Relaxed structures from a DFT study of the Ga vacancy at the threading mixed (a+c) dislocation in GaN (P63mc)

They can include metastable forms and reference structures, such as a clean host or a free molecule. Learned potentials proposed many of the starting structures, and made any amorphous part.

The defect in the dipole's cell (Ga335N336, charge +1), relaxed in r2SCAN with forces of up to 0.14 eV/Å left:
671
Lattice="19.2073 -19.3712 2.4399 18.9034 19.3712 -3.2153 0 0 10.3674" pbc="T T T"
N 16.959 11.989 -1.864
N 24.876 9.224 -1.85
N 23.346 11.99 -1.776
N 15.477 14.837 -1.818
N 21.73 9.21 -1.745
N 20.176 11.98 -1.748
N 18.726 14.766 -1.665
Ga 13.68 10.158 -1.551
N 21.921 14.76 -1.637
N 17.442 17.571 -1.467
Ga 15.304 7.286 -1.375
Ga 28.134 7.417 -1.437
N 20.62 17.536 -1.449
Ga 16.901 10.113 -1.269
Ga 26.475 10.156 -1.338
Ga 15.341 12.941 -1.32
Ga 24.945 12.915 -1.173
Ga 18.566 7.348 -1.121
Ga 24.96 7.426 -1.13
Ga 20.126 10.131 -1.131
Ga 23.316 10.158 -1.149
Ga 18.576 12.897 -1.127
Ga 21.779 12.907 -1.082
Ga 26.756 4.742 -0.992
Ga 21.786 7.387 -1.046
Ga 17.151 15.698 -1.014
Ga 20.373 4.614 -0.879
Ga 23.58 4.649 -0.877
Ga 20.356 15.673 -0.947
Ga 35.301 1 -0.687
Ga 28.654 2.097 -0.683
N 32.276 4.852 -0.652
Ga 19.073 18.454 -0.741
Ga 32.171 1.293 -0.61
Ga 19.157 1.825 -0.601
Ga 22.324 1.866 -0.588
Ga 25.495 1.914 -0.615
Ga 30.329 -0.533 -0.483
Ga 21.068 -0.926 -0.276
Ga 24.231 -0.889 -0.287
Ga 27.378 -0.806 -0.296
Ga 33.914 3.832 -0.268
N 7.059 4.64 -0.297
Ga 12.852 0.545 -0.127
N 10.342 4.575 -0.121
N 8.851 7.392 -0.073
Ga 26.219 -3.637 0.039
Ga 9.875 0.848 0.023
Ga 3.549 0.925 0.025
Ga 6.719 0.919 0.025
N 31.311 -4.397 0.127
N 10.52 10.201 0.096
Ga 5.416 3.698 0.239
N 12.117 7.32 0.217
Ga 16.797 -3.791 0.308
Ga 29.491 -3.567 0.258
Ga 8.638 3.667 0.318
N 13.711 4.409 0.4
Ga 7.195 6.467 0.437
N 13.725 10.172 0.422
N 28.059 7.4 0.511
Ga 11.919 3.578 0.55
Ga 10.421 6.411 0.632
N 15.338 7.277 0.598
N 26.433 10.162 0.606
N 15.377 12.96 0.648
Ga 31.275 -6.301 0.728
N 12.203 -4.759 0.716
N 16.926 10.115 0.697
Ga 15.403 -6.572 0.812
N 18.586 7.326 0.843
N 24.945 7.404 0.82
N 20.13 10.129 0.826
N 23.3 10.158 0.802
N 18.577 12.912 0.833
N 24.903 12.939 0.775
N 10.645 -7.429 0.885
N 17.152 4.503 0.946
N 26.667 4.683 0.947
N 21.792 7.369 0.909
Ga 12.08 9.199 0.864
N 21.757 12.923 0.872
N 17.13 15.722 0.947
N 33.474 -1.662 0.988
Ga 13.674 6.285 1.017
Ga 29.717 6.613 0.952
N 20.323 15.701 1.01
N 20.394 4.58 1.081
N 23.566 4.62 1.076
Ga 28.048 9.26 1.085
Ga 13.696 12.047 1.072
Ga 13.847 -4.048 1.173
Ga 33.121 -3.546 1.236
Ga 15.281 9.168 1.193
N 19.032 18.492 1.213
N 7.561 -7.398 1.255
Ga 12.279 -6.567 1.325
N 9.224 -4.66 1.266
N 35.33 1.034 1.271
N 32.201 1.341 1.336
N 25.514 1.876 1.348
N 28.622 1.963 1.256
N 29.912 4.602 1.264
N 16.024 1.634 1.362
N 19.185 1.781 1.359
N 22.352 1.834 1.369
Ga 16.964 6.399 1.419
Ga 26.544 6.528 1.426
Ga 18.52 9.197 1.418
Ga 24.897 9.249 1.387
Ga 16.937 11.975 1.352
Ga 15.451 14.789 1.392
Ga 10.711 -9.222 1.514
N 6.159 -4.61 1.498
N 30.283 -0.542 1.455
Ga 21.73 9.225 1.484
Ga 20.162 11.976 1.477
Ga 23.346 11.993 1.457
N 11.2 -1.975 1.559
Ga 15.634 3.504 1.608
Ga 28.129 3.717 1.64
Ga 20.209 6.451 1.579
Ga 23.397 6.481 1.576
Ga 18.702 14.743 1.556
Ga 21.901 14.747 1.591
N 4.888 -1.832 1.749
N 8.052 -1.845 1.677
N 14.768 -1.36 1.703
N 17.914 -1.055 1.729
N 21.092 -0.965 1.681
N 24.253 -0.926 1.668
N 27.374 -0.876 1.656
Ga 35.133 -0.853 1.71
N 34.019 3.894 1.661
Ga 9.167 -6.493 1.786
Ga 10.828 -3.811 1.844
N 12.836 0.574 1.803
Ga 18.832 3.653 1.769
Ga 22.02 3.698 1.813
Ga 25.152 3.731 1.77
Ga 17.421 17.531 1.757
Ga 20.593 17.513 1.777
Ga 32.114 -0.588 1.874
N 30.77 3.992 1.934
N 19.877 -3.75 2.019
N 23.037 -3.715 1.954
N 26.243 -3.685 2.001
N 3.577 0.945 1.981
N 6.745 0.944 1.979
N 9.891 0.888 1.975
Ga 30.326 1.415 2.027
Ga 33.834 2.021 2.042
N 19.836 -14.725 2.138
N 23.034 -14.727 2.093
Ga 7.763 -3.701 2.132
Ga 17.681 0.83 2.117
Ga 20.817 0.908 2.106
Ga 23.975 0.942 2.097
Ga 27.141 0.979 2.074
N 21.601 -11.986 2.232
N 24.809 -11.973 2.232
N 23.256 -9.231 2.242
N 21.618 -6.491 2.177
N 24.812 -6.467 2.169
N 16.775 -3.875 2.245
Ga 4.627 -3.69 2.25
N 29.514 -3.57 2.207
N 5.444 3.723 2.197
N 16.65 -14.665 2.286
N 20.076 -9.251 2.326
N 26.479 -9.203 2.312
N 28.056 -6.406 2.328
Ga 14.657 0.581 2.252
N 8.67 3.702 2.281
N 18.434 -11.974 2.366
N 18.468 -6.538 2.352
Ga 19.561 -1.886 2.447
Ga 22.721 -1.847 2.404
Ga 25.879 -1.814 2.412
Ga 29.051 -1.687 2.385
Ga 12.88 -1.394 2.403
Ga 9.7 -0.996 2.379
Ga 6.512 -0.925 2.44
N 7.218 6.488 2.398
Ga 19.581 -18.442 2.483
Ga 16.397 -2.029 2.531
Ga 3.337 -0.921 2.47
N 11.951 3.598 2.508
Ga 32.517 4.722 2.527
N 16.917 -9.255 2.575
N 10.458 6.431 2.599
Ga 21.427 -15.68 2.681
N 15.275 -11.931 2.656
N 31.341 -6.302 2.706
Ga 21.492 -4.628 2.688
Ga 24.668 -4.597 2.675
Ga 11.559 1.703 2.709
Ga 2.025 1.849 2.696
Ga 8.375 1.822 2.713
Ga 5.197 1.853 2.69
Ga 18.239 -15.666 2.761
Ga 23.198 -12.91 2.822
Ga 23.231 -7.379 2.833
N 15.339 -6.546 2.75
Ga 18.389 -4.684 2.848
Ga 27.928 -4.51 2.809
N 12.116 9.194 2.837
Ga 20.025 -12.923 2.886
Ga 21.68 -10.16 2.907
Ga 24.863 -10.131 2.895
Ga 20.081 -7.416 2.928
Ga 26.438 -7.336 2.898
Ga 7.08 4.614 2.924
N 29.518 6.599 2.908
Ga 28.078 -10.119 3.029
N 13.778 -9.213 2.978
N 13.727 -3.77 2.991
N 13.739 6.298 2.995
N 27.965 9.272 3.031
N 13.718 12.059 3.046
Ga 16.881 -12.891 3.075
Ga 18.531 -10.169 3.069
Ga 29.677 -7.282 3.14
Ga 10.349 4.532 3.092
Ga 8.84 7.376 3.143
N 12.176 -11.832 3.174
Ga 16.962 -7.44 3.207
N 33.112 -3.541 3.192
N 15.312 9.167 3.166
N 12.21 -6.512 3.265
Ga 15.32 -4.708 3.316
N 24.864 9.23 3.335
Ga 10.486 10.187 3.308
N 16.959 11.987 3.319
Ga 15.393 -10.148 3.391
Ga 31.36 -4.438 3.36
N 16.991 6.378 3.385
N 26.476 6.48 3.378
Ga 12.077 7.295 3.426
N 18.535 9.191 3.38
N 21.723 9.212 3.438
N 20.175 11.981 3.435
N 23.342 11.994 3.408
N 15.481 14.829 3.364
Ga 13.758 -12.845 3.451
N 10.633 -9.187 3.453
N 15.553 3.522 3.541
N 28.075 3.721 3.544
N 20.198 6.425 3.537
N 23.359 6.445 3.529
N 18.727 14.764 3.519
N 21.92 14.761 3.546
Ga 13.842 -7.421 3.649
Ga 13.76 4.421 3.642
Ga 13.679 10.157 3.633
N 9.101 -6.453 3.728
N 35.093 -0.819 3.662
N 18.786 3.623 3.728
N 25.08 3.677 3.724
N 20.621 17.534 3.734
N 17.445 17.565 3.716
N 10.732 -3.729 3.779
N 32.064 -0.582 3.81
N 21.966 3.655 3.769
Ga 29.347 5.008 3.826
Ga 15.3 7.287 3.808
Ga 28.01 7.541 3.786
Ga 26.445 10.192 3.85
Ga 12.274 -10.062 3.861
Ga 16.898 10.113 3.915
Ga 15.342 12.937 3.864
Ga 12.35 -4.71 3.962
N 27.113 0.973 4.033
N 30.325 1.458 3.994
N 33.841 2.08 3.981
Ga 23.304 10.164 4.035
Ga 24.936 12.928 4.011
Ga 10.708 -7.392 4.131
N 7.696 -3.654 4.078
N 17.633 0.792 4.067
N 20.768 0.861 4.059
N 23.924 0.893 4.052
Ga 18.558 7.349 4.063
Ga 21.768 7.39 4.139
Ga 24.917 7.433 4.055
Ga 20.121 10.133 4.053
Ga 18.575 12.896 4.057
Ga 21.775 12.909 4.102
N 4.578 -3.655 4.201
Ga 33.456 -1.746 4.202
N 14.622 0.555 4.186
Ga 17.096 4.556 4.159
Ga 26.567 4.715 4.24
Ga 17.151 15.694 4.171
Ga 20.356 15.673 4.237
N 28.982 -1.743 4.335
N 12.828 -1.322 4.34
N 9.642 -0.946 4.338
Ga 20.348 4.613 4.306
Ga 23.509 4.649 4.319
N 19.607 -18.417 4.439
N 19.512 -1.938 4.402
N 22.674 -1.895 4.358
N 25.84 -1.853 4.367
N 3.289 -0.883 4.424
N 6.455 -0.881 4.396
Ga 19.073 18.452 4.442
Ga 7.586 -7.388 4.49
Ga 9.252 -4.677 4.51
N 16.395 -2.107 4.482
Ga 35.337 0.97 4.503
Ga 28.601 2.079 4.541
N 32.428 4.723 4.51
N 21.453 -15.657 4.635
N 21.445 -4.666 4.64
N 24.644 -4.624 4.635
Ga 32.248 1.219 4.552
Ga 15.994 1.715 4.583
Ga 19.152 1.823 4.583
N 1.984 1.887 4.65
N 5.156 1.892 4.645
Ga 22.312 1.861 4.596
Ga 25.468 1.895 4.572
N 18.274 -15.634 4.71
Ga 6.152 -4.62 4.732
Ga 30.325 -0.502 4.724
N 11.498 1.784 4.667
N 8.337 1.868 4.67
N 20.023 -12.902 4.836
N 23.21 -12.892 4.776
N 23.214 -7.391 4.788
N 18.314 -4.739 4.793
N 27.923 -4.548 4.779
Ga 11.147 -2.059 4.792
N 21.668 -10.154 4.858
N 24.871 -10.125 4.853
N 20.039 -7.432 4.876
N 26.445 -7.346 4.862
Ga 8.02 -1.874 4.903
Ga 14.739 -1.276 4.941
Ga 21.064 -0.931 4.908
Ga 24.224 -0.901 4.898
Ga 27.365 -0.825 4.897
Ga 34.106 3.794 4.868
N 7.063 4.641 4.886
N 16.865 -12.852 5.018
N 18.499 -10.162 5.014
N 28.103 -10.116 4.995
Ga 4.86 -1.851 4.976
Ga 17.89 -0.994 4.951
N 16.893 -7.466 5.15
N 29.713 -7.295 5.114
Ga 12.851 0.545 5.056
N 10.343 4.575 5.063
N 8.853 7.393 5.111
Ga 18.071 -17.501 5.183
Ga 23.011 -3.686 5.181
Ga 26.214 -3.645 5.226
Ga 9.876 0.848 5.207
Ga 3.555 0.922 5.209
Ga 6.722 0.918 5.208
Ga 23.075 -14.752 5.319
N 15.337 -10.15 5.333
N 15.202 -4.799 5.253
N 31.311 -4.402 5.307
Ga 19.863 -3.714 5.252
N 10.52 10.203 5.28
Ga 19.903 -14.757 5.365
N 13.694 -12.795 5.412
Ga 21.618 -6.468 5.409
Ga 24.796 -6.441 5.396
Ga 29.497 -3.568 5.445
Ga 5.424 3.698 5.423
N 12.117 7.321 5.401
Ga 16.776 -14.699 5.5
Ga 21.635 -11.996 5.463
Ga 24.821 -11.982 5.456
Ga 23.264 -9.222 5.471
Ga 26.466 -9.198 5.533
Ga 28.021 -6.387 5.546
Ga 16.796 -3.792 5.492
Ga 8.64 3.667 5.502
Ga 18.491 -11.992 5.601
Ga 20.105 -9.244 5.561
N 13.761 -7.459 5.589
Ga 18.492 -6.511 5.592
N 13.708 4.411 5.582
N 29.552 4.865 5.645
Ga 7.197 6.468 5.621
N 13.725 10.173 5.606
Ga 11.919 3.579 5.735
Ga 31.182 3.969 5.71
N 28.014 7.485 5.719
N 12.188 -10.101 5.799
Ga 16.971 -9.267 5.814
Ga 10.422 6.412 5.816
N 15.337 7.277 5.782
N 26.418 10.188 5.795
N 15.378 12.96 5.832
Ga 15.363 -11.973 5.889
Ga 31.275 -6.302 5.912
N 12.204 -4.753 5.9
N 16.925 10.116 5.882
Ga 15.399 -6.573 5.995
N 18.584 7.326 6.027
N 24.924 7.414 5.999
Ga 12.081 9.2 6.048
N 20.128 10.131 6.011
N 23.293 10.164 5.986
N 18.576 12.914 6.017
N 24.897 12.949 5.961
N 10.639 -7.412 6.07
N 17.151 4.503 6.13
N 21.787 7.371 6.094
N 21.754 12.927 6.056
N 17.129 15.727 6.133
Ga 13.847 -9.244 6.224
N 33.476 -1.682 6.162
N 26.666 4.688 6.179
Ga 13.674 6.285 6.201
Ga 29.662 6.673 6.194
N 20.321 15.705 6.194
N 20.393 4.58 6.268
N 23.565 4.622 6.27
Ga 28.033 9.306 6.301
Ga 13.697 12.048 6.256
Ga 12.279 -11.874 6.437
N 7.55 -7.376 6.434
N 9.222 -4.652 6.45
Ga 13.848 -4.042 6.358
Ga 33.127 -3.557 6.421
Ga 15.281 9.169 6.377
N 19.031 18.497 6.397
Ga 12.278 -6.56 6.509
N 35.351 1.02 6.459
N 32.271 1.26 6.471
N 16.024 1.633 6.546
N 19.185 1.781 6.542
N 25.513 1.88 6.523
N 28.654 2.075 6.485
Ga 16.937 11.976 6.536
N 30.287 -0.52 6.641
N 22.352 1.835 6.552
Ga 16.963 6.4 6.603
Ga 26.528 6.552 6.609
Ga 18.518 9.197 6.603
Ga 24.89 9.257 6.572
Ga 23.343 11.997 6.641
Ga 15.451 14.792 6.578
Ga 10.69 -9.2 6.697
N 6.156 -4.602 6.68
N 11.2 -1.973 6.743
Ga 21.727 9.227 6.669
Ga 20.16 11.977 6.661
Ga 18.7 14.746 6.74
N 27.38 -0.842 6.844
Ga 15.638 3.502 6.796
N 34.148 3.861 6.797
Ga 20.207 6.451 6.765
Ga 23.393 6.483 6.767
Ga 21.899 14.751 6.775
N 4.888 -1.829 6.932
N 8.052 -1.841 6.861
N 14.767 -1.362 6.887
N 17.913 -1.056 6.913
N 21.092 -0.965 6.865
N 24.253 -0.922 6.852
Ga 35.132 -0.86 6.893
Ga 28.3 3.904 6.854
Ga 17.418 17.542 6.941
Ga 9.161 -6.482 6.971
Ga 10.828 -3.808 7.028
N 12.836 0.575 6.986
Ga 18.834 3.652 6.955
Ga 22.024 3.697 7.002
Ga 25.173 3.733 6.967
Ga 20.591 17.518 6.961
N 18.034 -17.457 7.136
N 23.037 -3.713 7.137
Ga 32.116 -0.615 7.07
N 19.877 -3.751 7.203
N 26.246 -3.671 7.187
N 3.581 0.945 7.164
N 6.747 0.945 7.163
N 9.892 0.889 7.158
Ga 27.171 1.033 7.245
Ga 30.416 1.492 7.246
Ga 33.84 2.015 7.23
N 19.868 -14.723 7.315
N 23.046 -14.726 7.274
Ga 7.76 -3.696 7.316
Ga 17.682 0.829 7.301
Ga 20.818 0.908 7.289
Ga 23.982 0.947 7.28
N 16.741 -14.652 7.441
N 21.61 -11.983 7.414
N 24.813 -11.971 7.415
N 23.259 -9.228 7.425
N 21.619 -6.489 7.361
N 24.815 -6.461 7.354
N 16.774 -3.877 7.429
Ga 4.624 -3.685 7.434
N 29.514 -3.559 7.388
Ga 14.657 0.581 7.436
N 5.45 3.723 7.381
N 18.449 -11.97 7.547
N 20.08 -9.249 7.508
N 26.481 -9.201 7.495
N 18.468 -6.539 7.536
N 28.057 -6.401 7.511
N 31.208 3.604 7.507
N 8.673 3.703 7.465
Ga 19.561 -1.886 7.63
Ga 22.722 -1.845 7.588
Ga 25.887 -1.794 7.594
Ga 29.054 -1.669 7.564
Ga 12.878 -1.391 7.587
Ga 9.7 -0.994 7.563
Ga 6.511 -0.923 7.624
N 7.221 6.489 7.582
Ga 19.596 -18.45 7.667
Ga 16.396 -2.03 7.715
Ga 3.337 -0.92 7.654
N 11.953 3.599 7.692
N 15.297 -11.947 7.832
N 16.92 -9.259 7.757
Ga 32.754 4.7 7.838
N 10.46 6.431 7.783
Ga 18.296 -15.671 7.941
Ga 21.447 -15.682 7.864
N 15.34 -6.549 7.933
N 31.341 -6.299 7.89
Ga 21.493 -4.627 7.871
Ga 24.671 -4.589 7.858
Ga 11.56 1.704 7.893
Ga 2.029 1.849 7.88
Ga 8.376 1.823 7.897
Ga 5.199 1.854 7.874
Ga 23.204 -12.91 8.005
Ga 23.233 -7.376 8.016
Ga 18.389 -4.685 8.031
Ga 27.931 -4.502 7.992
N 12.118 9.194 8.021
Ga 20.038 -12.922 8.069
Ga 21.684 -10.158 8.09
Ga 24.865 -10.13 8.078
Ga 20.083 -7.414 8.112
Ga 26.44 -7.332 8.081
Ga 7.083 4.615 8.108
N 29.656 6.47 8.115
Ga 28.079 -10.117 8.213
N 13.784 -9.221 8.161
N 13.729 -3.771 8.178
N 13.742 6.297 8.18
N 28.005 9.214 8.239
N 13.719 12.06 8.23
Ga 16.912 -12.89 8.264
Ga 18.538 -10.167 8.252
Ga 29.678 -7.28 8.324
Ga 10.351 4.532 8.276
Ga 8.842 7.376 8.327
N 15.315 9.167 8.35
N 12.183 -11.864 8.363
Ga 16.963 -7.442 8.39
N 12.214 -6.513 8.448
N 33.115 -3.541 8.378
Ga 15.321 -4.711 8.499
Ga 31.365 -4.434 8.546
N 26.515 6.491 8.546
Ga 10.487 10.187 8.492
Ga 13.796 -12.832 8.629
Ga 15.401 -10.153 8.573
N 10.636 -9.189 8.636
N 16.997 6.378 8.57
Ga 12.079 7.295 8.61
N 18.538 9.191 8.565
N 15.561 3.522 8.728
N 20.211 6.426 8.722
N 23.387 6.449 8.717
Ga 13.844 -7.426 8.833
N 35.093 -0.807 8.847
Ga 13.765 4.421 8.827
Ga 30.246 4.683 8.77
N 9.104 -6.452 8.914
N 18.804 3.626 8.913
N 25.204 3.705 8.913
N 28.456 3.91 8.879
Ga 12.279 -10.074 9.034
N 10.734 -3.728 8.964
N 32.082 -0.572 9.008
N 22.011 3.664 8.957
Ga 12.352 -4.711 9.146
N 20.777 0.868 9.243
N 23.942 0.912 9.237
N 27.132 1.018 9.198
N 30.297 1.339 9.177
N 33.788 2.106 9.181
Ga 10.713 -7.393 9.314
N 7.696 -3.652 9.262
N 17.638 0.794 9.251
Ga 17.107 4.557 9.344
N 4.576 -3.65 9.386
Ga 33.464 -1.733 9.391
N 14.624 0.556 9.369
N 22.68 -1.886 9.542
N 25.849 -1.836 9.548
N 28.975 -1.765 9.519
N 12.828 -1.321 9.523
N 9.642 -0.945 9.523
N 19.618 -18.422 9.622
N 19.516 -1.934 9.585
N 3.287 -0.88 9.608
N 6.455 -0.879 9.58
Ga 7.579 -7.371 9.68
Ga 9.253 -4.675 9.694
N 16.397 -2.105 9.665
N 21.47 -15.659 9.819
N 21.448 -4.662 9.823
N 24.648 -4.617 9.818
Ga 15.997 1.714 9.768
N 1.975 1.89 9.834
N 5.153 1.893 9.829
N 18.32 -15.642 9.893
Ga 6.149 -4.614 9.917
N 11.498 1.784 9.851
N 8.336 1.868 9.854
N 20.038 -12.902 10.019
N 23.216 -12.891 9.96
N 21.673 -10.152 10.041
N 24.873 -10.124 10.037
N 23.216 -7.387 9.971
N 26.445 -7.346 10.045
N 18.316 -4.736 9.976
N 27.921 -4.552 9.962
Ga 11.148 -2.059 9.976
N 20.042 -7.428 10.059
Ga 8.02 -1.872 10.088
Ga 14.74 -1.276 10.125
Ga 17.892 -0.992 10.135
N 16.897 -12.859 10.206
N 18.508 -10.159 10.197
N 28.104 -10.115 10.179
Ga 4.858 -1.847 10.16
N 16.898 -7.464 10.332
N 29.714 -7.294 10.298
Ga 18.08 -17.505 10.366
N 15.204 -4.799 10.436
Ga 19.866 -3.711 10.435
Ga 23.014 -3.681 10.364
Ga 23.083 -14.752 10.505
N 15.353 -10.15 10.513
Ga 19.925 -14.757 10.554
N 13.767 -12.827 10.554
Ga 21.643 -11.994 10.648
Ga 24.824 -11.981 10.64
Ga 21.621 -6.465 10.593
Ga 24.799 -6.437 10.579
Ga 16.834 -14.708 10.704
Ga 20.111 -9.241 10.745
Ga 23.267 -9.22 10.654
Ga 26.467 -9.198 10.717
Ga 28.021 -6.388 10.729
Ga 18.51 -11.988 10.788
N 13.767 -7.46 10.772
Ga 18.495 -6.508 10.776
N 12.214 -10.114 10.971
Ga 16.981 -9.263 10.999
Ga 15.395 -11.969 11.076
Ga 13.86 -9.245 11.406
Ga 12.338 -11.893 11.597
N 18.014 -17.452 12.319
